Relaxed point defects in KGaO2 (Pbca)

Each is one defect in a periodic cell, named by the atoms that it adds and removes. Nearby atoms may have rearranged, and its site needn't be the most stable one. Unless it was free, the lattice is the bulk crystal's, which may come from another functional.

Ga in place of one O atom (Ga33K32O63, charge +4, atomic moments summing to 0.7 μB), loosely relaxed in r2SCAN:
128
Lattice="11.0153 0 0 0 11.0459 0 0 0 15.8149" pbc="T T T"
O 8.617 8.689 0.196
O 4.893 3.278 0.262
Ga 0.79 1.541 0.399
O 3.127 8.808 0.429
O 10.619 3.131 0.559
K 9.158 0.006 0.873
K 4.159 0.23 0.925
Ga 6.544 2.9 0.988
K 3.997 5.69 1.014
K 9.381 5.968 0.964
Ga 1.415 8.694 1.041
Ga 7.014 8.376 1.056
O 0.908 10.675 1.278
O 7.296 4.498 1.564
O 6.421 10.043 1.596
Ga 0.694 3.873 1.96
O 1.191 2.099 2.31
O 6.314 1.856 2.488
O 7.362 7.337 2.543
O 1.26 7.884 2.713
K 3.89 2.971 2.94
K 4.413 8.499 2.895
Ga 6.775 0.139 3.006
Ga 1.406 0.31 3.004
Ga 6.858 5.612 2.972
K 9.641 8.682 3.028
K 8.911 2.772 3.051
O 10.747 4.972 3.211
O 8.597 0.046 3.319
O 5.09 5.414 3.402
O 3.107 10.867 3.413
Ga 0.947 6.392 3.696
O 2.32 5.451 4.372
O 0.358 0.149 4.462
O 7.908 5.196 4.475
O 5.872 10.809 4.551
Ga 9.568 0.157 4.874
Ga 9.641 5.369 4.913
Ga 4.103 5.74 4.928
Ga 4.129 0.167 4.971
O 10.597 7.005 5.078
K 6.984 8.382 5.092
K 1.816 8.879 5.129
K 1.189 2.909 5.188
K 6.5 2.86 5.181
O 3.713 1.911 5.375
O 4.358 7.484 5.435
O 8.98 1.714 5.621
O 9.224 9.689 5.844
O 10.251 4.363 6.268
O 4.527 4.594 6.287
O 3.699 10.16 6.416
Ga 9.993 8.243 6.652
Ga 3.966 2.927 6.898
K 7.038 0.109 6.992
K 1.388 0.235 6.992
Ga 9.439 2.837 6.996
K 1.525 5.731 7.01
K 6.817 5.66 6.974
Ga 4.344 8.508 6.978
O 0.512 8.743 7.497
O 2.366 3.336 7.684
O 8.686 7.519 7.704
O 6.016 8.829 7.678
O 7.932 3.457 7.827
O 5.239 2.175 7.981
O 10.656 2.101 8.137
O 3.254 7.843 8.294
Ga 7.271 8.117 8.827
Ga 1.229 2.613 8.926
K 9.623 5.339 8.869
K 4.149 5.364 8.935
Ga 1.559 8.163 8.927
K 4.328 10.925 8.926
Ga 6.741 2.632 8.962
K 9.889 10.732 8.969
O 1.982 1.009 9.438
O 0.842 6.556 9.482
O 6.483 6.601 9.525
O 7.574 1.077 9.551
O 7.793 9.248 10.206
O 0.982 3.698 10.371
O 6.284 3.709 10.381
O 1.507 9.257 10.397
K 3.856 2.575 10.824
K 9.434 2.686 10.76
K 4.507 8.162 10.752
Ga 1.335 5.429 10.856
Ga 6.806 5.405 10.892
Ga 7.253 10.901 10.889
Ga 1.515 11.028 10.877
K 10.02 8.012 10.997
O 8.595 5.56 11.304
O 3.069 5.863 11.317
O 5.47 10.948 11.308
O 10.879 0.52 11.53
O 2.698 0.375 12.217
O 0.336 5.734 12.39
O 5.814 5.803 12.408
O 8.138 0.234 12.517
K 1.772 7.946 12.727
K 1.125 2.638 12.815
K 6.704 2.592 12.835
Ga 9.6 5.386 12.817
Ga 4.05 5.455 12.826
K 7.121 8.108 12.819
Ga 4.371 10.932 12.763
Ga 9.9 0.002 12.978
O 3.618 3.722 13.306
O 10.321 9.327 13.444
O 9.369 3.655 13.457
O 4.421 9.212 13.451
O 4.822 1.06 14.112
O 9.11 6.578 14.133
O 3.542 6.502 14.283
K 1.729 10.432 14.373
O 10.46 1.089 14.627
Ga 3.917 2.558 14.677
K 1.282 5.278 14.764
K 6.759 5.35 14.807
Ga 9.853 8.146 14.761
K 6.845 10.716 14.763
Ga 9.398 2.65 14.941
Ga 4.227 8.101 14.897
O 2.272 1.928 15.311
O 7.775 2.171 15.605
O 5.799 7.634 15.731
O 0.387 7.744 15.695

Ga in place of one O atom (Ga33K32O63, charge -2, atomic moments summing to 0.6 μB), loosely relaxed in r2SCAN:
128
Lattice="11.0153 0 0 0 11.0459 0 0 0 15.8149" pbc="T T T"
O 3.156 8.877 0.088
O 5.042 3.326 0.241
O 8.694 8.854 0.19
Ga 1.021 2.961 0.831
K 4.182 5.738 0.947
K 9.69 5.673 0.891
K 9.605 0.172 1.02
Ga 6.661 2.935 1.01
Ga 1.614 8.314 0.981
Ga 7.095 8.467 1.015
K 3.941 0.199 1.071
O 1.902 4.585 1.41
O 7.322 4.593 1.549
O 0.835 9.824 1.619
O 6.306 10.06 1.561
O 2.057 7.237 2.397
O 6.423 1.853 2.489
O 7.272 7.43 2.524
K 3.73 2.974 2.843
Ga 0.488 1.998 2.891
Ga 1.441 5.546 2.902
K 4.514 8.317 2.855
Ga 6.792 0.095 2.99
Ga 6.915 5.685 2.984
K 9.981 8.389 2.952
Ga 1.344 10.917 3.102
K 8.836 3.136 3.24
O 10.649 5.579 3.316
O 5.162 5.284 3.412
O 8.505 10.658 3.425
O 3.105 10.362 3.553
O 2.391 5.32 4.52
O 7.924 5.372 4.509
O 0.252 10.259 4.566
O 5.831 10.886 4.55
Ga 9.641 0.086 4.833
Ga 4.166 5.603 4.931
Ga 9.724 5.669 4.897
K 1.813 8.254 4.93
Ga 4.042 0.006 4.963
K 6.41 2.845 5.036
K 7.231 8.548 5.024
O 3.666 1.768 5.485
K 1.252 3.119 5.497
O 4.627 7.316 5.468
O 8.887 1.688 5.555
O 10.208 7.312 5.552
O 4.643 4.467 6.319
O 10.119 4.475 6.254
O 9.122 10.058 6.341
O 3.622 10.014 6.438
K 1.304 0.146 6.821
Ga 9.383 2.876 6.85
K 6.899 0.218 6.939
Ga 3.961 2.857 6.942
K 6.913 5.76 6.888
Ga 4.357 8.405 6.928
Ga 9.903 8.502 6.9
K 1.367 5.817 6.97
O 5.976 8.874 7.676
O 7.878 3.423 7.791
O 0.455 8.915 7.805
O 2.447 3.399 7.869
O 10.657 2.205 8.026
O 5.138 2.133 8.144
O 3.22 7.667 8.183
O 8.755 7.758 8.162
K 9.618 5.355 8.803
K 9.704 10.886 8.847
K 4.143 5.303 8.898
Ga 7.129 8.154 8.907
K 4.174 10.813 8.911
Ga 1.184 2.603 8.953
Ga 6.707 2.639 8.967
Ga 1.624 8.151 8.985
O 6.39 6.538 9.419
O 1.894 0.982 9.49
O 7.462 1.05 9.55
O 0.853 6.546 9.517
O 0.881 3.671 10.42
O 6.359 3.733 10.403
O 7.313 9.212 10.402
O 1.923 9.201 10.467
K 3.806 2.597 10.757
K 9.364 2.61 10.769
Ga 6.864 5.463 10.842
K 4.495 8.084 10.814
K 9.956 8.137 10.785
Ga 1.291 5.415 10.903
Ga 1.462 10.939 10.922
Ga 6.949 10.949 10.903
O 8.635 5.789 11.206
O 10.692 0.211 11.282
O 5.188 0.294 11.311
O 3.07 5.729 11.291
O 5.873 5.925 12.322
O 7.928 0.169 12.438
O 0.298 5.748 12.415
O 2.432 0.254 12.453
Ga 4.153 5.433 12.761
Ga 9.533 5.416 12.795
Ga 9.713 10.937 12.822
Ga 4.209 10.957 12.845
K 6.54 2.534 12.851
K 7.229 8.199 12.943
K 1.059 2.628 12.963
K 1.701 8.13 12.981
O 3.953 3.664 13.211
O 8.943 3.697 13.165
O 4.653 9.215 13.264
O 10.135 9.207 13.317
O 10.113 1.047 14.187
O 3.709 6.537 14.163
O 9.042 6.563 14.154
O 4.685 0.979 14.267
Ga 3.956 2.622 14.746
Ga 9.39 2.694 14.671
K 1.5 5.34 14.735
K 6.8 5.304 14.769
Ga 9.857 8.111 14.779
Ga 4.381 8.16 14.75
K 6.96 10.903 14.891
K 1.366 10.931 14.969
O 2.271 2.356 15.329
O 10.713 3.66 15.443
O 0.447 7.618 15.524
O 7.837 2.264 15.58
O 5.963 7.716 15.584

Ga in place of one K atom (Ga33K31O64, charge +2), loosely relaxed in r2SCAN:
128
Lattice="11.0153 0 0 0 11.0459 0 0 0 15.8149" pbc="T T T"
O 2.353 2.047 0.086
O 5.156 3.331 0.245
O 10.62 3.431 0.173
O 8.63 8.937 0.266
O 3.349 9.041 0.31
Ga 4.216 10.621 0.922
K 9.665 0.324 0.967
Ga 6.765 2.948 1.039
K 4.193 5.684 0.97
K 9.688 5.773 0.976
Ga 1.612 8.477 1.036
Ga 6.992 8.457 0.969
Ga 1.128 2.956 1.094
O 6.008 10.137 1.443
O 0.843 10.052 1.527
O 1.914 4.534 1.643
O 7.428 4.596 1.574
O 1.98 7.384 2.436
O 0.761 1.875 2.533
O 6.561 1.879 2.514
O 7.161 7.488 2.505
O 3.367 11.029 2.691
Ga 1.376 0.173 2.823
K 3.893 2.882 2.771
Ga 6.839 0.125 2.918
K 9.339 3.077 2.924
K 9.911 8.434 2.882
Ga 1.487 5.678 3.017
Ga 6.92 5.686 2.98
K 4.482 8.26 3.187
O 8.586 10.728 3.299
O 5.162 5.283 3.368
O 10.71 5.477 3.403
O 5.867 10.716 4.393
O 0.464 10.769 4.381
O 7.938 5.356 4.474
Ga 4.11 0.064 4.645
O 2.426 5.44 4.586
Ga 9.673 0.1 4.798
Ga 9.694 5.664 4.945
K 1.085 2.974 5.006
K 6.661 2.969 4.993
Ga 4.235 5.542 4.952
K 1.486 8.296 5.06
K 7.269 8.448 5.077
O 3.601 1.705 5.273
O 9.276 1.837 5.293
O 9.988 7.39 5.513
O 4.86 7.164 5.572
O 3.516 9.802 5.788
O 9.193 10.1 6.24
O 4.691 4.332 6.25
O 10.14 4.503 6.305
K 6.898 0.242 6.845
Ga 3.908 2.761 6.807
Ga 9.463 2.854 6.834
Ga 4.33 8.43 6.788
K 1.454 0.152 6.889
K 6.915 5.703 6.949
K 1.375 5.681 7.025
Ga 9.798 8.506 6.959
O 2.306 3.245 7.584
O 7.824 3.225 7.607
O 5.847 9.005 7.678
O 0.377 8.92 7.785
O 3.13 7.756 8.015
O 5.055 2.063 8.059
O 10.608 2.098 8.054
O 8.616 7.897 8.239
K 4.062 5.299 8.783
Ga 1.174 2.571 8.88
Ga 6.644 2.581 8.867
K 9.566 5.382 8.883
K 9.622 10.883 8.89
Ga 1.599 8.197 8.95
Ga 6.944 8.234 8.958
K 4.315 10.783 9.112
O 2.013 1.048 9.53
O 7.284 0.972 9.524
O 6.284 6.576 9.49
O 0.885 6.605 9.578
O 0.795 3.704 10.283
O 6.428 3.713 10.306
O 2 9.255 10.414
O 6.986 9.245 10.512
K 3.854 2.638 10.818
K 9.295 2.586 10.783
K 9.873 8.188 10.764
Ga 1.28 5.376 10.892
Ga 6.762 5.439 10.873
K 4.352 7.905 10.881
Ga 1.544 10.976 10.917
Ga 6.905 11.017 11.02
O 10.782 0.229 11.278
O 8.509 5.863 11.33
O 3.068 5.453 11.364
O 5.286 0.52 11.793
O 8.058 0.374 12.384
O 5.775 5.641 12.448
O 0.307 5.719 12.425
O 2.463 0.292 12.519
Ga 9.539 5.483 12.821
Ga 9.793 11.018 12.807
K 1.094 2.667 12.855
K 6.578 2.717 12.898
Ga 4.033 5.239 12.925
K 7.169 8.047 12.901
K 1.592 8.092 12.859
Ga 4.153 10.9 13.064
O 9.108 3.757 13.318
O 4.509 9.124 13.287
O 10.064 9.269 13.34
O 3.743 3.463 13.511
O 10.235 1.103 14.196
O 3.533 6.486 14.249
O 9.148 6.598 14.26
Ga 4.332 8.065 14.746
K 7.067 10.913 14.741
Ga 9.46 2.682 14.762
K 6.912 5.291 14.825
Ga 9.828 8.221 14.824
K 1.36 10.87 14.85
K 1.247 5.366 14.88
O 4.396 0.528 14.994
Ga 3.912 2.458 15.067
O 5.932 7.675 15.525
O 0.499 7.838 15.545
O 7.884 2.207 15.602

Ga in place of one K atom (Ga33K31O64, charge +1, atomic moments summing to 0.8 μB), loosely relaxed in r2SCAN:
128
Lattice="11.0153 0 0 0 11.0459 0 0 0 15.8149" pbc="T T T"
O 5.038 3.281 0.332
O 10.479 3.387 0.314
O 8.683 8.913 0.297
O 3.389 9.02 0.321
Ga 4.242 10.677 0.945
K 9.649 0.315 0.992
Ga 6.694 2.919 1.034
Ga 1.12 2.967 1.027
K 4.191 5.669 0.986
K 9.641 5.786 0.993
Ga 7.033 8.437 0.98
Ga 1.645 8.488 1.022
O 0.849 10.051 1.526
O 6.063 10.077 1.488
O 1.91 4.522 1.644
O 7.38 4.567 1.562
O 1.955 7.385 2.442
O 0.909 1.841 2.464
O 6.602 1.864 2.535
O 7.189 7.438 2.503
K 3.851 2.794 2.812
Ga 1.377 0.112 2.895
K 9.338 3.039 2.906
K 9.957 8.446 2.882
Ga 6.797 0.099 2.959
Ga 6.911 5.649 2.982
Ga 1.476 5.672 3.006
K 4.475 8.27 3.131
O 3.236 10.82 3.091
O 8.55 10.695 3.336
O 5.158 5.252 3.399
O 10.703 5.426 3.389
O 0.38 10.774 4.411
O 7.938 5.338 4.478
O 5.841 10.718 4.462
O 2.411 5.415 4.578
Ga 4.072 0.029 4.803
Ga 9.608 0.085 4.829
Ga 9.701 5.658 4.927
K 1.086 2.965 4.971
K 6.61 2.963 4.992
Ga 4.213 5.552 4.96
K 1.586 8.361 5.047
K 7.256 8.444 5.07
O 9.235 1.831 5.313
O 3.628 1.728 5.363
O 4.77 7.219 5.543
O 10.05 7.389 5.455
O 3.538 9.893 6.11
O 4.668 4.381 6.297
O 10.143 4.502 6.294
O 9.172 10.08 6.284
Ga 9.43 2.872 6.832
K 1.357 0.194 6.892
K 6.88 0.245 6.88
Ga 3.901 2.797 6.858
K 6.911 5.72 6.931
Ga 4.349 8.405 6.878
Ga 9.842 8.476 6.922
K 1.383 5.696 7.005
O 2.286 3.276 7.614
O 7.791 3.261 7.593
O 0.439 8.876 7.72
O 5.914 8.958 7.696
O 5.038 2.123 8.137
O 10.557 2.15 8.092
O 3.192 7.705 8.131
O 8.68 7.808 8.185
K 4.095 5.272 8.84
Ga 1.147 2.591 8.893
Ga 6.66 2.607 8.894
K 9.578 5.341 8.881
Ga 7.039 8.197 8.945
K 9.644 10.863 8.888
Ga 1.602 8.163 8.951
K 4.217 10.787 8.975
O 1.93 1.018 9.487
O 7.357 1.005 9.504
O 6.338 6.561 9.471
O 0.862 6.574 9.557
O 0.833 3.697 10.329
O 6.458 3.724 10.345
O 1.916 9.233 10.419
O 7.207 9.236 10.461
K 3.827 2.605 10.787
K 9.318 2.595 10.813
K 4.392 7.969 10.829
K 9.918 8.179 10.792
Ga 1.292 5.391 10.903
Ga 6.806 5.46 10.881
Ga 1.479 10.966 10.899
Ga 6.934 10.995 10.95
O 10.723 0.239 11.292
O 8.562 5.853 11.326
O 3.078 5.552 11.35
O 5.234 0.401 11.543
O 2.439 0.29 12.446
O 7.997 0.323 12.405
O 0.328 5.728 12.443
O 5.811 5.782 12.412
Ga 9.561 5.487 12.839
Ga 9.748 11.012 12.831
K 6.58 2.633 12.877
K 1.095 2.653 12.87
Ga 4.085 5.313 12.884
K 1.629 8.103 12.887
K 7.207 8.102 12.904
Ga 4.157 10.92 12.94
O 9.122 3.762 13.338
O 4.502 9.136 13.26
O 3.946 3.525 13.376
O 10.071 9.27 13.355
O 10.188 1.099 14.221
O 3.571 6.49 14.263
O 9.153 6.598 14.27
O 4.429 0.684 14.659
Ga 4.364 8.088 14.739
Ga 9.416 2.682 14.797
K 6.886 5.261 14.797
Ga 9.863 8.212 14.837
K 7.005 10.889 14.773
Ga 3.907 2.509 14.938
K 1.28 5.325 14.883
K 1.431 10.976 14.866
O 2.15 2.426 15.43
O 7.781 2.223 15.539
O 5.984 7.698 15.494
O 0.534 7.815 15.538
